Relaxed structures from a DFT study of the bcc W(110) / 7 Cl atoms per nm² / fcc Cu(111) junction

They can include metastable forms and reference structures, such as a clean host or a free molecule. Learned potentials proposed many of the starting structures, and made any amorphous part.

One of the parted halves (Cl3Cu80), relaxed in r2SCAN with the first 36 atoms held:
83
Lattice="8.8609 0 0 -2.2152 11.2346 0 0 0 35" pbc="T T F"
Cu 1.698 0.413 25.877
Cu 6.128 0.413 25.877
Cu 3.913 1.661 25.877
Cu 8.344 1.661 25.877
Cu 1.698 2.91 25.877
Cu 6.128 2.91 25.877
Cu -0.517 4.158 25.877
Cu 3.913 4.158 25.877
Cu 1.698 5.406 25.877
Cu 6.128 5.406 25.877
Cu -0.517 6.655 25.877
Cu 3.913 6.655 25.877
Cu 1.698 7.903 25.877
Cu 6.128 7.903 25.877
Cu -0.517 9.151 25.877
Cu 3.913 9.151 25.877
Cu 1.698 10.399 25.877
Cu 6.128 10.399 25.877
Cu 3.146 0.413 27.942
Cu 7.577 0.413 27.942
Cu 0.931 1.661 27.942
Cu 5.362 1.661 27.942
Cu 3.146 2.91 27.942
Cu 7.577 2.91 27.942
Cu 0.931 4.158 27.942
Cu 5.362 4.158 27.942
Cu 3.146 5.406 27.942
Cu 7.577 5.406 27.942
Cu 0.931 6.655 27.942
Cu 5.362 6.655 27.942
Cu -1.284 7.903 27.942
Cu 3.146 7.903 27.942
Cu 0.931 9.151 27.942
Cu 5.362 9.151 27.942
Cu -1.284 10.399 27.942
Cu 3.146 10.399 27.942
Cl 3.048 0.017 17.972
Cl 7.635 0.105 17.964
Cl 4.853 3.374 18.016
Cu 4.004 1.676 19.704
Cu 1.766 0.43 19.795
Cu 6.218 0.387 19.778
Cu 8.402 1.631 19.81
Cu 6.258 2.951 19.79
Cu 6.267 10.347 19.829
Cu 1.821 10.388 19.822
Cu 4.011 4.266 19.879
Cu 1.036 1.671 21.747
Cu 3.212 2.922 21.748
Cu 7.687 2.929 21.747
Cu 1.02 4.162 21.722
Cu 5.413 6.631 21.741
Cu -1.221 7.887 21.741
Cu 3.205 7.892 21.74
Cu 3.251 0.415 21.778
Cu 7.679 0.378 21.81
Cu 5.456 1.65 21.757
Cu 5.461 4.181 21.805
Cu 3.2 5.423 21.787
Cu 7.654 5.401 21.75
Cu 0.992 6.646 21.773
Cu 1.015 9.115 21.763
Cu 5.447 9.102 21.762
Cu 3.247 10.348 21.754
Cu -1.176 10.357 21.765
Cu 0.262 0.409 23.842
Cu 4.692 0.405 23.836
Cu 2.474 1.655 23.818
Cu 6.903 1.653 23.825
Cu 0.258 2.898 23.808
Cu 4.682 2.893 23.828
Cu 2.454 4.146 23.826
Cu 6.896 4.144 23.826
Cu 0.244 5.389 23.804
Cu 4.671 5.398 23.841
Cu 6.88 6.645 23.8
Cu 2.453 6.654 23.822
Cu 0.234 7.897 23.812
Cu 4.666 7.892 23.805
Cu 2.465 9.145 23.827
Cu 6.896 9.145 23.829
Cu 0.255 10.394 23.825
Cu 4.679 10.388 23.829

One of the parted halves (Cl5Cu12W70), relaxed in r2SCAN with the first 28 atoms held:
87
Lattice="8.8609 0 0 -2.2152 11.2346 0 0 0 35" pbc="T T F"
W 2.215 0 6.5
W 6.646 0 6.5
W 0 1.605 6.5
W 4.43 1.605 6.5
W 2.215 3.21 6.5
W 6.646 3.21 6.5
W 0 4.815 6.5
W 4.43 4.815 6.5
W 2.215 6.42 6.5
W 6.646 6.42 6.5
W 0 8.025 6.5
W 4.43 8.025 6.5
W 2.215 9.63 6.5
W 6.646 9.63 6.5
W 0 0 8.741
W 4.43 0 8.741
W 2.215 1.605 8.741
W 6.646 1.605 8.741
W 0 3.21 8.741
W 4.43 3.21 8.741
W 2.215 4.815 8.741
W 6.646 4.815 8.741
W 0 6.42 8.741
W 4.43 6.42 8.741
W 2.215 8.025 8.741
W 6.646 8.025 8.741
W 0 9.63 8.741
W 4.43 9.63 8.741
W 6.643 -0.001 10.988
W 0.001 1.605 10.982
W 4.43 1.604 10.978
W 2.22 3.21 10.987
W 6.644 3.21 10.978
W 0.003 4.817 10.984
W 4.429 4.818 10.987
W 2.216 6.423 10.989
W 6.644 6.42 10.993
W -0.001 8.023 10.993
W 4.43 8.023 10.987
W 2.216 9.625 10.989
W 6.641 9.627 10.981
W 0.002 11.232 10.978
W 2.215 1.6 13.208
W 6.644 1.606 13.204
W -0.015 3.211 13.211
W 4.45 3.225 13.227
W 2.208 4.826 13.23
W 6.654 4.815 13.213
W 0.015 6.412 13.231
W 4.411 6.428 13.246
W 2.231 8.017 13.248
W 6.628 8.029 13.238
W -0.009 9.627 13.213
W 4.435 9.621 13.235
W -2.202 11.233 13.212
W 2.2 11.221 13.224
W 6.621 0.001 15.358
W 0.009 1.557 15.426
W 4.435 1.614 15.411
W 2.232 3.199 15.355
W 4.438 4.851 15.39
W 6.653 6.406 15.397
W -0.011 8.043 15.393
W 2.187 9.609 15.421
W 2.241 0.031 15.499
W 6.631 3.192 15.526
W 0.014 4.798 15.451
W 4.443 7.981 15.546
W 6.628 9.624 15.455
W 2.166 6.457 15.571
Cu 4.367 0.058 17.434
Cu -0.084 3.052 17.41
Cu 4.569 3.179 17.432
Cu -0.032 6.392 17.432
Cu 4.677 9.821 17.447
Cu 0.193 0.157 17.513
Cu 6.674 1.556 17.497
Cu 2.272 1.698 17.485
Cu 1.947 4.61 17.468
Cu 6.754 4.718 17.481
Cu 6.803 8.065 17.488
Cu 0.106 9.643 17.452
Cl 3.403 7.126 17.707
Cl 2.958 3.343 19.121
Cl 7.15 6.324 19.086
Cl 3.746 11.119 19.119
Cl -1.398 9.863 19.187

One of the parted halves (Cl2Cu80), relaxed in r2SCAN with the first 36 atoms held:
82
Lattice="8.8609 0 0 -2.2152 11.2346 0 0 0 35" pbc="T T F"
Cu 1.698 0.413 25.877
Cu 6.128 0.413 25.877
Cu 3.913 1.661 25.877
Cu 8.344 1.661 25.877
Cu 1.698 2.91 25.877
Cu 6.128 2.91 25.877
Cu -0.517 4.158 25.877
Cu 3.913 4.158 25.877
Cu 1.698 5.406 25.877
Cu 6.128 5.406 25.877
Cu -0.517 6.655 25.877
Cu 3.913 6.655 25.877
Cu 1.698 7.903 25.877
Cu 6.128 7.903 25.877
Cu -0.517 9.151 25.877
Cu 3.913 9.151 25.877
Cu 1.698 10.399 25.877
Cu 6.128 10.399 25.877
Cu 3.146 0.413 27.942
Cu 7.577 0.413 27.942
Cu 0.931 1.661 27.942
Cu 5.362 1.661 27.942
Cu 3.146 2.91 27.942
Cu 7.577 2.91 27.942
Cu 0.931 4.158 27.942
Cu 5.362 4.158 27.942
Cu 3.146 5.406 27.942
Cu 7.577 5.406 27.942
Cu 0.931 6.655 27.942
Cu 5.362 6.655 27.942
Cu -1.284 7.903 27.942
Cu 3.146 7.903 27.942
Cu 0.931 9.151 27.942
Cu 5.362 9.151 27.942
Cu -1.284 10.399 27.942
Cu 3.146 10.399 27.942
Cl 0.715 10.999 17.947
Cl 4.761 3.26 18.01
Cu 4.01 1.659 19.725
Cu 1.726 0.41 19.753
Cu 6.254 0.387 19.839
Cu 8.394 1.624 19.844
Cu 6.263 2.896 19.773
Cu 1.853 10.398 19.793
Cu 4.019 4.251 19.874
Cu 6.197 10.425 19.861
Cu 1.056 1.667 21.749
Cu 3.21 2.923 21.75
Cu 1.017 4.16 21.724
Cu 5.414 6.63 21.739
Cu 3.202 7.884 21.739
Cu 3.246 0.409 21.756
Cu 7.677 0.385 21.831
Cu 5.439 1.668 21.789
Cu 7.674 2.944 21.758
Cu 5.463 4.184 21.794
Cu 3.203 5.418 21.78
Cu 7.655 5.405 21.751
Cu 0.993 6.643 21.773
Cu -1.221 7.884 21.752
Cu 1.013 9.114 21.755
Cu 5.434 9.096 21.753
Cu 3.234 10.336 21.756
Cu -1.17 10.357 21.77
Cu 0.264 0.409 23.839
Cu 4.689 0.403 23.832
Cu 2.479 1.653 23.822
Cu 6.903 1.653 23.829
Cu 0.257 2.896 23.803
Cu 4.679 2.9 23.837
Cu 2.454 4.146 23.826
Cu 6.892 4.149 23.83
Cu 0.243 5.39 23.806
Cu 4.671 5.398 23.839
Cu 2.453 6.65 23.82
Cu 6.879 6.644 23.804
Cu 0.236 7.896 23.815
Cu 4.666 7.89 23.805
Cu 2.463 9.141 23.827
Cu 6.892 9.146 23.821
Cu 0.258 10.394 23.823
Cu 4.676 10.387 23.828

One of the parted halves (Cl6Cu12W70), relaxed in r2SCAN with the first 28 atoms held:
88
Lattice="8.8609 0 0 -2.2152 11.2346 0 0 0 35" pbc="T T F"
W 2.215 0 6.5
W 6.646 0 6.5
W 0 1.605 6.5
W 4.43 1.605 6.5
W 2.215 3.21 6.5
W 6.646 3.21 6.5
W 0 4.815 6.5
W 4.43 4.815 6.5
W 2.215 6.42 6.5
W 6.646 6.42 6.5
W 0 8.025 6.5
W 4.43 8.025 6.5
W 2.215 9.63 6.5
W 6.646 9.63 6.5
W 0 0 8.741
W 4.43 0 8.741
W 2.215 1.605 8.741
W 6.646 1.605 8.741
W 0 3.21 8.741
W 4.43 3.21 8.741
W 2.215 4.815 8.741
W 6.646 4.815 8.741
W 0 6.42 8.741
W 4.43 6.42 8.741
W 2.215 8.025 8.741
W 6.646 8.025 8.741
W 0 9.63 8.741
W 4.43 9.63 8.741
W 2.218 0.001 10.984
W 6.641 0 10.988
W 0 1.605 10.982
W 4.429 1.604 10.982
W 2.219 3.21 10.987
W 6.643 3.211 10.979
W 0.007 4.815 10.984
W 4.429 4.817 10.987
W 2.216 6.42 10.99
W 6.646 6.42 10.989
W 0 8.023 10.99
W 4.429 8.023 10.987
W 2.216 9.627 10.986
W 6.643 9.63 10.982
W 0.01 0.001 13.218
W 2.208 1.603 13.218
W 6.657 1.609 13.21
W -0.006 3.21 13.213
W 4.442 3.22 13.225
W 2.214 4.821 13.239
W 6.653 4.813 13.208
W 0.015 6.416 13.236
W 4.425 6.427 13.24
W 2.231 8.018 13.24
W 6.635 8.033 13.223
W -0.002 9.626 13.213
W 4.43 9.623 13.221
W 2.199 11.218 13.238
W 6.648 0.015 15.382
W 4.425 1.603 15.397
W 2.236 3.201 15.37
W 4.483 4.835 15.429
W 6.661 6.415 15.413
W 0.002 8.037 15.404
W 2.22 9.616 15.425
W 6.64 9.635 15.388
W 2.233 0.009 15.53
W -0.017 1.606 15.498
W 6.632 3.197 15.466
W 0.02 4.806 15.451
W 2.204 6.446 15.517
W 4.46 7.965 15.513
Cu 4.427 3.195 17.433
Cu 1.929 4.635 17.45
Cu 4.328 9.784 17.443
Cu 0 0.022 17.48
Cu 4.265 0.051 17.457
Cu 2.101 1.649 17.496
Cu 6.56 1.561 17.483
Cu -0.224 3.107 17.524
Cu 6.534 4.821 17.452
Cu -0.134 6.386 17.471
Cu 6.745 8.07 17.455
Cu 0.081 9.642 17.476
Cl 3.365 7.147 17.677
Cl 2.83 3.32 19.111
Cl 0.141 8.013 19.055
Cl 5.948 9.592 19.07
Cl 7.913 4.486 19.234
Cl 5.487 0.628 19.262

One of the parted halves (ClCu80), relaxed in r2SCAN with the first 36 atoms held:
81
Lattice="8.8609 0 0 -2.2152 11.2346 0 0 0 35" pbc="T T F"
Cu 1.698 0.413 25.877
Cu 6.128 0.413 25.877
Cu 3.913 1.661 25.877
Cu 8.344 1.661 25.877
Cu 1.698 2.91 25.877
Cu 6.128 2.91 25.877
Cu -0.517 4.158 25.877
Cu 3.913 4.158 25.877
Cu 1.698 5.406 25.877
Cu 6.128 5.406 25.877
Cu -0.517 6.655 25.877
Cu 3.913 6.655 25.877
Cu 1.698 7.903 25.877
Cu 6.128 7.903 25.877
Cu -0.517 9.151 25.877
Cu 3.913 9.151 25.877
Cu 1.698 10.399 25.877
Cu 6.128 10.399 25.877
Cu 3.146 0.413 27.942
Cu 7.577 0.413 27.942
Cu 0.931 1.661 27.942
Cu 5.362 1.661 27.942
Cu 3.146 2.91 27.942
Cu 7.577 2.91 27.942
Cu 0.931 4.158 27.942
Cu 5.362 4.158 27.942
Cu 3.146 5.406 27.942
Cu 7.577 5.406 27.942
Cu 0.931 6.655 27.942
Cu 5.362 6.655 27.942
Cu -1.284 7.903 27.942
Cu 3.146 7.903 27.942
Cu 0.931 9.151 27.942
Cu 5.362 9.151 27.942
Cu -1.284 10.399 27.942
Cu 3.146 10.399 27.942
Cl 4.704 3.209 17.993
Cu 3.981 1.646 19.729
Cu 1.775 0.412 19.822
Cu 6.233 0.36 19.826
Cu 8.403 1.615 19.829
Cu 6.245 2.871 19.769
Cu 6.238 10.437 19.85
Cu 4.014 4.233 19.869
Cu 1.786 10.456 19.857
Cu 7.67 2.943 21.744
Cu 1.011 4.169 21.729
Cu 5.413 6.631 21.743
Cu -1.226 7.879 21.749
Cu 3.201 7.883 21.745
Cu 5.435 9.099 21.74
Cu 3.238 0.425 21.779
Cu 7.668 0.386 21.82
Cu 1.034 1.691 21.774
Cu 5.447 1.67 21.796
Cu 3.205 2.935 21.762
Cu 5.46 4.181 21.787
Cu 3.203 5.42 21.775
Cu 7.651 5.405 21.754
Cu 0.991 6.643 21.775
Cu 1.004 9.106 21.753
Cu -1.175 10.343 21.776
Cu 3.248 10.334 21.778
Cu 0.262 0.408 23.829
Cu 4.688 0.403 23.829
Cu 2.475 1.657 23.826
Cu 6.904 1.654 23.833
Cu 0.248 2.904 23.811
Cu 4.677 2.902 23.838
Cu 6.888 4.148 23.827
Cu 2.45 4.151 23.83
Cu 0.239 5.394 23.809
Cu 4.669 5.398 23.838
Cu 6.877 6.644 23.805
Cu 2.453 6.65 23.821
Cu 0.232 7.896 23.818
Cu 4.666 7.892 23.806
Cu 2.458 9.142 23.824
Cu 6.888 9.143 23.822
Cu 0.256 10.395 23.823
Cu 4.681 10.388 23.833
